Relaxed surfaces of Sc5Co4Li3 (P4/mmm)

Miller indices refer to the conventional cell with roughly a = 3.1 Å, c = 21.0 Å. A slab's termination, or an adsorbate's site, needn't be the most stable one. Unless it was free, the lattice is the bulk crystal's, which may come from another functional.

A (001) slab (4 Co, 3 Li and 5 Sc atoms, net moment 1.2 μB), relaxed in r2SCAN with the first 7 atoms held:
12
Lattice="3.1463 0 0 0 3.1463 0 0 0 34.3488" pbc="T T F"
Sc 0 0 12.003
Co 1.573 1.573 13.446
Sc 0 0 15.096
Co 1.573 1.573 16.643
Sc 0 0 18.221
Co 1.573 1.573 19.799
Sc 0 0 21.346
Li 0 0 7.349
Li 1.573 1.573 9.486
Co 1.573 1.573 22.99
Sc 0 0 24.442
Li 1.573 1.573 26.899

A (110) slab (20 Co, 15 Li and 25 Sc atoms, net moment 9.1 μB), relaxed in r2SCAN:
60
Lattice="4.4495 0 0 0 21.5421 0 0 0 23.799" pbc="T T F"
Sc 2.225 6.201 7.433
Li 0 8.606 7.404
Li 2.225 10.771 7.373
Li 0 12.936 7.404
Sc 2.225 15.341 7.433
Sc 2.225 0 7.487
Sc 2.225 3.142 7.482
Sc 2.225 18.4 7.482
Co 0 1.551 7.594
Co 0 4.753 7.632
Co 0 16.79 7.632
Co 0 19.991 7.594
Co 2.225 4.797 9.646
Li 2.225 8.668 9.575
Li 0 10.771 9.566
Li 2.225 12.874 9.575
Co 2.225 16.745 9.646
Sc 0 0 9.703
Co 2.225 1.584 9.662
Sc 0 3.147 9.703
Sc 0 6.261 9.681
Sc 0 15.281 9.681
Sc 0 18.395 9.703
Co 2.225 19.958 9.662
Sc 2.225 0 11.899
Co 0 1.586 11.899
Sc 2.225 3.142 11.899
Co 0 4.804 11.899
Sc 2.225 6.241 11.899
Li 0 8.729 11.899
Li 2.225 10.771 11.899
Li 0 12.813 11.899
Sc 2.225 15.302 11.899
Co 0 16.738 11.899
Sc 2.225 18.4 11.899
Co 0 19.956 11.899
Sc 0 0 14.096
Co 2.225 1.584 14.137
Sc 0 3.147 14.096
Sc 0 6.261 14.118
Sc 0 15.281 14.118
Sc 0 18.395 14.096
Co 2.225 19.958 14.137
Co 2.225 4.797 14.153
Li 2.225 8.668 14.224
Li 0 10.771 14.233
Li 2.225 12.874 14.224
Co 2.225 16.745 14.153
Co 0 1.551 16.205
Co 0 4.753 16.167
Co 0 16.79 16.167
Co 0 19.991 16.205
Sc 2.225 0 16.312
Sc 2.225 3.142 16.317
Sc 2.225 18.4 16.317
Sc 2.225 6.201 16.366
Li 0 8.606 16.395
Li 2.225 10.771 16.426
Li 0 12.936 16.395
Sc 2.225 15.341 16.366

A (112) slab (20 Co, 15 Li and 25 Sc atoms, net moment 8.6 μB), relaxed in r2SCAN:
60
Lattice="4.4495 0 0 0 21.9968 0 0 0 27.1256" pbc="T T F"
Li 0 12.294 7.352
Sc 2.225 14.711 7.835
Co 0 16.079 8.346
Sc 2.225 17.683 8.561
Co 0 19.209 9.021
Li 0 9.518 9.05
Sc 2.225 20.747 9.265
Li 2.225 11.765 9.451
Co 0 0.233 9.716
Sc 2.225 1.819 9.967
Sc 0 14.129 9.997
Co 2.225 15.576 10.293
Co 0 3.356 10.478
Sc 2.225 4.822 10.596
Sc 0 17.171 10.719
Li 0 7.094 11.043
Co 2.225 18.708 11.028
Li 2.225 9.126 11.283
Sc 0 20.242 11.424
Li 0 11.193 11.604
Co 2.225 21.798 11.738
Sc 0 1.316 12.129
Sc 2.225 13.667 12.167
Co 2.225 2.936 12.444
Co 0 15.068 12.484
Sc 0 4.357 12.809
Sc 2.225 16.685 12.859
Li 2.225 6.701 13.249
Co 0 18.201 13.207
Li 0 8.748 13.563
Sc 2.225 19.747 13.563
Li 2.225 10.795 13.876
Co 0 21.293 13.919
Sc 2.225 0.812 14.266
Sc 0 13.14 14.317
Co 0 2.429 14.642
Co 2.225 14.561 14.682
Sc 2.225 3.829 14.959
Sc 0 16.18 14.997
Co 2.225 17.696 15.388
Li 0 6.303 15.522
Sc 0 19.251 15.702
Li 2.225 8.371 15.843
Li 0 10.403 16.082
Co 2.225 20.785 16.097
Sc 0 0.326 16.407
Sc 2.225 12.674 16.53
Co 0 14.14 16.648
Co 2.225 1.921 16.832
Sc 0 3.367 17.128
Sc 2.225 15.678 17.159
Co 0 17.264 17.41
Li 2.225 5.732 17.675
Sc 2.225 18.747 17.86
Li 0 7.978 18.075
Co 0 20.285 18.105
Sc 2.225 21.81 18.564
Co 0 1.418 18.78
Sc 2.225 2.786 19.291
Li 0 5.203 19.774

A (111) slab (20 Co, 15 Li and 25 Sc atoms, net moment 8.6 μB), relaxed in r2SCAN with the first 22 atoms held:
60
Lattice="4.4495 0 0 2.2247 21.6567 0 0 0 25.7498" pbc="T T F"
Co 2.225 1.113 10.932
Sc 4.449 2.651 11.09
Co 2.225 4.293 11.26
Sc 4.449 5.728 11.408
Li 2.225 8.175 11.661
Li 4.449 10.257 11.876
Li 2.225 12.339 12.091
Sc 4.449 14.786 12.344
Co 2.225 16.221 12.492
Sc 4.449 17.863 12.661
Co 2.225 19.401 12.82
Sc 4.449 20.971 12.982
Co 4.449 0.884 13.145
Sc 2.225 2.423 13.303
Co 4.449 4.064 13.473
Sc 2.225 5.499 13.621
Li 4.449 7.946 13.874
Li 2.225 10.028 14.089
Li 4.449 12.111 14.304
Sc 2.225 14.558 14.557
Co 4.449 15.993 14.705
Sc 2.225 17.634 14.874
Li 4.449 10.625 7.377
Li 2.225 12.878 7.672
Sc 4.449 15.258 7.915
Co 2.225 16.686 8.248
Sc 4.449 18.303 8.259
Co 2.225 19.876 8.533
Sc 4.449 21.427 8.591
Co 4.449 1.295 8.842
Sc 2.225 2.902 8.904
Co 4.449 4.482 9.217
Sc 2.225 5.965 9.187
Li 4.449 8.343 9.486
Li 2.225 10.469 9.586
Li 4.449 12.549 9.76
Sc 2.225 14.988 10.142
Co 4.449 16.452 10.251
Sc 2.225 18.077 10.472
Co 4.449 19.631 10.59
Sc 2.225 21.194 10.795
Co 4.449 19.172 15.056
Sc 2.225 20.749 15.173
Co 2.225 0.654 15.376
Sc 4.449 2.214 15.491
Co 2.225 3.844 15.72
Sc 4.449 5.313 15.84
Li 2.225 7.694 16.148
Li 4.449 9.803 16.244
Li 2.225 11.909 16.55
Sc 4.449 14.337 16.769
Co 2.225 15.811 16.752
Sc 4.449 17.388 17.069
Co 2.225 18.99 17.126
Co 4.449 0.409 17.433
Sc 4.449 20.513 17.382
Sc 2.225 1.971 17.7
Co 4.449 3.582 17.719
Sc 2.225 5.003 18.058
Li 4.449 7.473 18.306

A (113) slab (20 Co, 15 Li and 25 Sc atoms, net moment 8.7 μB), relaxed in r2SCAN with the first 27 atoms held:
60
Lattice="4.4495 0 0 2.2247 22.5523 0 0 0 27.8085" pbc="T T F"
Sc 4.449 13.321 11.7
Li 4.449 6.314 11.858
Co 4.449 21.426 11.882
Co 2.225 14.699 12.127
Sc 4.449 0.351 12.34
Li 2.225 8.313 12.478
Sc 4.449 16.275 12.615
Co 2.225 1.928 12.828
Li 4.449 10.313 13.097
Co 2.225 17.753 13.073
Sc 4.449 3.306 13.255
Sc 4.449 19.26 13.54
Sc 2.225 12.663 13.825
Li 2.225 5.655 13.983
Co 2.225 20.768 14.007
Co 4.449 14.041 14.252
Sc 4.449 22.245 14.465
Li 4.449 7.655 14.603
Sc 2.225 15.617 14.741
Co 4.449 1.269 14.953
Li 2.225 9.655 15.222
Co 4.449 17.095 15.198
Sc 2.225 2.647 15.38
Sc 2.225 18.602 15.665
Sc 4.449 12.004 15.95
Li 4.449 4.997 16.108
Co 4.449 20.109 16.132
Sc 4.449 14.718 7.444
Co 2.225 16.029 8.078
Sc 4.449 17.599 8.386
Li 4.449 11.709 8.776
Co 2.225 19.09 8.963
Sc 4.449 20.585 9.327
Sc 2.225 13.989 9.579
Co 2.225 22.015 9.868
Co 4.449 15.382 9.967
Sc 2.225 1.032 10.248
Li 4.449 8.942 10.329
Sc 2.225 16.932 10.516
Co 4.449 2.516 10.863
Co 4.449 18.427 10.935
Li 2.225 10.991 10.991
Sc 2.225 3.977 11.125
Sc 2.225 19.915 11.442
Co 2.225 13.466 16.227
Sc 2.225 21.606 16.565
Li 2.225 6.893 16.705
Sc 4.449 14.945 16.841
Co 2.225 0.608 17.114
Co 2.225 16.495 17.216
Li 4.449 8.912 17.382
Sc 4.449 2.012 17.531
Sc 4.449 17.938 17.766
Co 2.225 19.454 18.126
Li 2.225 4.184 18.307
Sc 4.449 20.92 18.678
Li 4.449 6.151 18.845
Co 2.225 22.493 19.025
Sc 2.225 1.238 19.651
Li 4.449 3.481 20.429

A (112) slab (20 Co, 15 Li and 25 Sc atoms, net moment 8.8 μB), relaxed in r2SCAN:
60
Lattice="4.4495 0 0 0 21.9968 0 0 0 26.1304" pbc="T T F"
Sc 0 15.074 7.408
Co 2.225 16.454 7.915
Li 0 8.131 8.085
Sc 0 18.053 8.085
Co 2.225 19.597 8.531
Li 2.225 10.323 8.575
Sc 0 21.133 8.755
Li 0 12.244 9.07
Co 2.225 0.623 9.184
Sc 0 2.221 9.407
Sc 2.225 14.543 9.587
Co 0 15.976 9.847
Co 2.225 3.763 9.892
Sc 0 5.248 10.024
Li 2.225 7.608 10.297
Sc 2.225 17.584 10.259
Co 0 19.121 10.544
Li 0 9.623 10.697
Sc 2.225 20.662 10.92
Co 0 0.225 11.209
Li 2.225 11.673 11.269
Sc 2.225 1.746 11.575
Sc 0 14.094 11.756
Co 0 3.369 11.873
Co 2.225 15.497 12.054
Sc 2.225 4.791 12.216
Sc 0 17.123 12.406
Li 0 7.2 12.64
Co 2.225 18.645 12.733
Li 2.225 9.198 13.065
Sc 0 20.197 13.065
Co 2.225 21.748 13.397
Li 0 11.196 13.49
Sc 0 1.273 13.725
Sc 2.225 13.605 13.915
Co 2.225 2.9 14.076
Co 0 15.028 14.257
Sc 0 4.302 14.374
Sc 2.225 16.651 14.555
Li 2.225 6.723 14.862
Co 0 18.172 14.921
Sc 2.225 19.732 15.21
Li 0 8.774 15.434
Co 0 21.272 15.586
Li 2.225 10.789 15.834
Sc 2.225 0.812 15.871
Sc 0 13.149 16.106
Co 2.225 14.633 16.238
Co 0 2.421 16.283
Sc 2.225 3.854 16.543
Sc 0 16.176 16.723
Co 2.225 17.774 16.947
Li 0 6.153 17.06
Sc 0 19.261 17.376
Li 2.225 8.074 17.556
Co 2.225 20.796 17.599
Sc 0 0.344 18.046
Li 0 10.266 18.046
Co 2.225 1.943 18.215
Sc 0 3.323 18.722

A (113) slab (20 Co, 15 Li and 25 Sc atoms, net moment 8.7 μB), relaxed in r2SCAN with the first 29 atoms held:
60
Lattice="4.4495 0 0 2.2247 22.5523 0 0 0 28.5366" pbc="T T F"
Li 4.449 10.313 11.7
Sc 4.449 3.306 11.858
Sc 4.449 19.26 12.143
Sc 2.225 12.663 12.428
Li 2.225 5.655 12.586
Co 2.225 20.768 12.61
Co 4.449 14.041 12.855
Sc 4.449 22.245 13.068
Li 4.449 7.655 13.206
Sc 2.225 15.617 13.343
Co 4.449 1.269 13.556
Li 2.225 9.655 13.825
Co 4.449 17.095 13.801
Sc 2.225 2.647 13.983
Sc 2.225 18.602 14.268
Sc 4.449 12.004 14.553
Li 4.449 4.997 14.711
Co 4.449 20.109 14.735
Co 2.225 13.382 14.98
Sc 2.225 21.587 15.193
Li 2.225 6.997 15.331
Sc 4.449 14.959 15.469
Co 2.225 0.611 15.681
Co 2.225 16.436 15.926
Li 4.449 8.996 15.95
Sc 4.449 1.989 16.108
Sc 4.449 17.944 16.393
Sc 2.225 11.346 16.678
Li 2.225 4.339 16.836
Li 4.449 11.567 7.585
Sc 2.225 14.011 8.174
Co 4.449 15.358 8.784
Sc 2.225 16.927 9.114
Li 2.225 11.079 9.616
Co 4.449 18.408 9.679
Sc 2.225 19.923 10.037
Sc 4.449 13.307 10.3
Co 4.449 21.369 10.589
Co 2.225 14.706 10.696
Sc 4.449 0.368 10.971
Li 2.225 8.255 10.989
Sc 4.449 16.262 11.238
Co 2.225 1.85 11.587
Co 2.225 17.764 11.653
Co 4.449 12.801 16.948
Co 2.225 19.441 16.883
Li 4.449 6.331 17.331
Sc 4.449 20.948 17.298
Sc 2.225 14.285 17.566
Co 2.225 22.503 17.839
Co 4.449 15.837 17.947
Sc 2.225 1.368 18.238
Sc 2.225 17.285 18.501
Co 4.449 18.803 18.859
Li 4.449 3.713 18.951
Li 2.225 5.959 19.392
Sc 2.225 20.288 19.419
Co 4.449 21.868 19.748
Sc 4.449 0.647 20.359
Li 2.225 3.058 20.98

A (106) slab (20 Co, 15 Li and 25 Sc atoms, net moment 7.9 μB), relaxed in r2SCAN with the first 16 atoms held:
60
Lattice="3.1463 0 0 0 28.6431 0 0 0 25.6344" pbc="T T F"
Co 1.573 15.721 10.853
Sc 0 13.599 11.086
Sc 0 0.529 12.183
Co 1.573 27.051 12.415
Sc 0 24.773 12.511
Li 1.573 3.416 12.621
Co 1.573 22.572 12.674
Li 0 6.027 12.817
Sc 0 20.349 12.817
Li 1.573 8.638 13.014
Co 1.573 18.125 12.96
Sc 0 15.925 13.124
Co 1.573 13.647 13.219
Sc 0 11.525 13.452
Sc 0 27.099 14.549
Co 1.573 24.977 14.781
Sc 0 4.085 7.124
Li 1.573 7.135 7.595
Sc 0 0.295 7.805
Co 1.573 2.395 7.977
Sc 0 24.48 8.104
Co 1.573 26.665 8.075
Li 0 9.99 8.155
Li 1.573 12.792 8.373
Sc 0 20.046 8.414
Co 1.573 22.247 8.373
Sc 0 15.826 8.65
Co 1.573 17.818 8.715
Sc 0 2.588 9.929
Li 1.573 5.341 9.877
Co 1.573 0.431 10.053
Sc 0 26.834 10.163
Li 0 7.974 10.291
Co 1.573 24.633 10.279
Sc 0 22.415 10.474
Li 1.573 10.674 10.641
Co 1.573 20.205 10.578
Sc 0 18.001 10.801
Sc 0 22.697 14.834
Li 1.573 1.381 14.994
Co 1.573 20.493 15.056
Sc 0 18.283 15.161
Li 0 4.081 15.344
Co 1.573 16.065 15.355
Sc 0 13.863 15.471
Co 1.573 11.624 15.581
Sc 0 9.467 15.705
Li 1.573 6.713 15.758
Co 1.573 22.88 16.92
Sc 0 24.871 16.985
Sc 0 20.652 17.221
Co 1.573 18.45 17.261
Li 1.573 27.905 17.262
Li 0 2.064 17.479
Sc 0 16.218 17.53
Co 1.573 14.033 17.559
Co 1.573 9.66 17.658
Sc 0 11.76 17.829
Li 1.573 4.92 18.04
Sc 0 7.969 18.511

A (103) slab (16 Co, 12 Li and 20 Sc atoms, net moment 9.1 μB), relaxed in r2SCAN with the first 18 atoms held:
48
Lattice="3.1463 0 0 0 23.5192 0 0 0 26.0951" pbc="T T F"
Sc 0 11.511 11.194
Co 1.573 23.474 11.283
Li 1.573 8.626 11.647
Co 1.573 16.392 11.615
Sc 0 21.331 12.061
Li 0 6.078 12.248
Sc 0 14.344 12.435
Li 1.573 3.529 12.849
Co 1.573 19.283 12.882
Co 1.573 12.201 13.214
Sc 0 0.644 13.303
Sc 0 17.206 13.689
Sc 0 10.248 14.076
Co 1.573 22.211 14.165
Li 1.573 7.364 14.529
Co 1.573 15.129 14.497
Sc 0 20.068 14.943
Li 0 4.815 15.13
Sc 0 1.461 6.984
Co 1.573 15.183 7.676
Sc 0 19.435 7.994
Sc 0 13.033 8.259
Li 1.573 3.972 8.596
Co 1.573 1.33 8.691
Li 1.573 9.934 8.798
Co 1.573 17.61 8.821
Sc 0 22.599 9.197
Li 0 7.01 9.46
Sc 0 15.658 9.632
Co 1.573 20.49 9.906
Co 1.573 13.472 10.306
Sc 0 1.973 10.472
Sc 0 18.473 10.857
Sc 0 13.096 15.259
Li 1.573 2.218 15.833
Co 1.573 18.042 15.802
Co 1.573 11.049 16.235
Sc 0 22.781 16.29
Sc 0 15.977 16.488
Co 1.573 20.751 16.93
Sc 0 9.156 16.984
Co 1.573 13.991 17.289
Li 1.573 6.145 17.421
Sc 0 18.819 17.836
Sc 0 12.226 18.172
Li 0 1.482 18.447
Co 1.573 16.092 18.514
Li 1.573 21.889 19.049

A (105) slab (20 Co, 15 Li and 25 Sc atoms, net moment 9.3 μB), relaxed in r2SCAN with the first 19 atoms held:
60
Lattice="3.1463 0 0 0 26.6746 0 0 0 27.2647" pbc="T T F"
Sc 0 16.087 11.406
Co 1.573 2.929 11.537
Sc 0 0.668 11.834
Co 1.573 25.166 12.192
Sc 0 22.964 12.532
Co 1.573 20.761 12.872
Sc 0 18.584 13.23
Co 1.573 16.324 13.527
Sc 0 3.166 13.658
Li 1.573 6.08 13.838
Li 0 8.699 13.802
Li 1.573 11.317 13.766
Sc 0 14.231 13.947
Co 1.573 1.073 14.078
Sc 0 25.487 14.375
Co 1.573 23.31 14.733
Sc 0 21.108 15.073
Co 1.573 18.906 15.412
Sc 0 16.729 15.771
Sc 0 26.431 7.496
Co 1.573 24.513 7.981
Sc 0 22.284 8.166
Sc 0 6.475 8.387
Li 1.573 9.483 8.571
Co 1.573 20.101 8.667
Li 0 12.317 8.817
Li 1.573 15.084 8.775
Sc 0 18.105 8.78
Sc 0 2.569 9.328
Co 1.573 4.782 9.263
Co 1.573 0.362 9.588
Sc 0 24.807 10.052
Co 1.573 22.619 10.308
Sc 0 20.449 10.728
Li 1.573 7.815 11.015
Co 1.573 18.184 10.988
Li 0 10.459 11.129
Sc 0 5.051 11.22
Li 1.573 13.151 11.222
Co 1.573 14.544 16.099
Sc 0 1.256 16.251
Li 1.573 4.221 16.408
Sc 0 12.426 16.401
Li 0 6.98 16.491
Co 1.573 25.84 16.645
Li 1.573 9.67 16.671
Sc 0 23.603 16.89
Co 1.573 21.411 17.317
Sc 0 19.245 17.513
Co 1.573 17.18 18.016
Co 1.573 12.782 18.334
Sc 0 14.895 18.352
Li 0 5.168 18.81
Li 1.573 2.323 18.864
Sc 0 25.922 18.856
Co 1.573 23.901 18.982
Li 1.573 8.079 19.101
Sc 0 11.169 19.32
Sc 0 21.665 19.382
Co 1.573 19.094 19.59

A (114) slab (20 Co, 15 Li and 25 Sc atoms, net moment 8.6 μB), relaxed in r2SCAN with the first 28 atoms held:
60
Lattice="4.4495 0 0 0 23.3078 0 0 0 27.8727" pbc="T T F"
Co 2.225 1.016 11.647
Li 2.225 7.407 11.88
Sc 2.225 19.061 11.88
Co 2.225 13.798 12.113
Sc 0 2.349 12.198
Co 0 20.519 12.483
Li 0 9.342 12.679
Sc 0 15.323 12.743
Li 2.225 4.623 13.137
Sc 2.225 21.949 13.073
Co 2.225 16.753 13.334
Sc 2.225 11.615 13.619
Co 0 0.166 13.703
Li 0 6.557 13.936
Sc 0 18.211 13.936
Co 0 12.948 14.169
Sc 2.225 1.5 14.254
Co 2.225 19.67 14.539
Li 2.225 8.492 14.736
Sc 2.225 14.474 14.799
Sc 0 21.1 15.129
Li 0 3.773 15.193
Co 0 15.903 15.39
Sc 0 10.766 15.675
Co 2.225 22.625 15.76
Li 2.225 5.708 15.993
Sc 2.225 17.362 15.993
Co 2.225 12.099 16.226
Sc 0 14.261 7.439
Co 2.225 15.506 8.195
Li 0 11.155 8.465
Sc 0 17.038 8.646
Co 2.225 18.462 9.349
Sc 2.225 13.335 9.495
Li 0 8.359 9.841
Sc 0 19.924 9.848
Co 0 14.684 10.017
Co 2.225 21.305 10.519
Li 2.225 10.251 10.643
Sc 2.225 16.173 10.709
Li 0 5.494 11.017
Sc 0 22.826 11.033
Co 0 17.624 11.26
Sc 0 12.469 11.539
Sc 0 0.646 16.334
Co 0 18.799 16.613
Sc 0 13.597 16.84
Li 0 7.621 16.855
Li 2.225 2.864 17.23
Sc 2.225 20.25 17.164
Co 2.225 15.118 17.353
Co 0 21.739 17.856
Li 0 4.756 18.031
Sc 0 16.499 18.025
Sc 2.225 23.087 18.378
Co 2.225 17.96 18.523
Sc 0 19.385 19.226
Li 0 1.96 19.408
Co 2.225 20.916 19.678
Sc 0 22.162 20.434
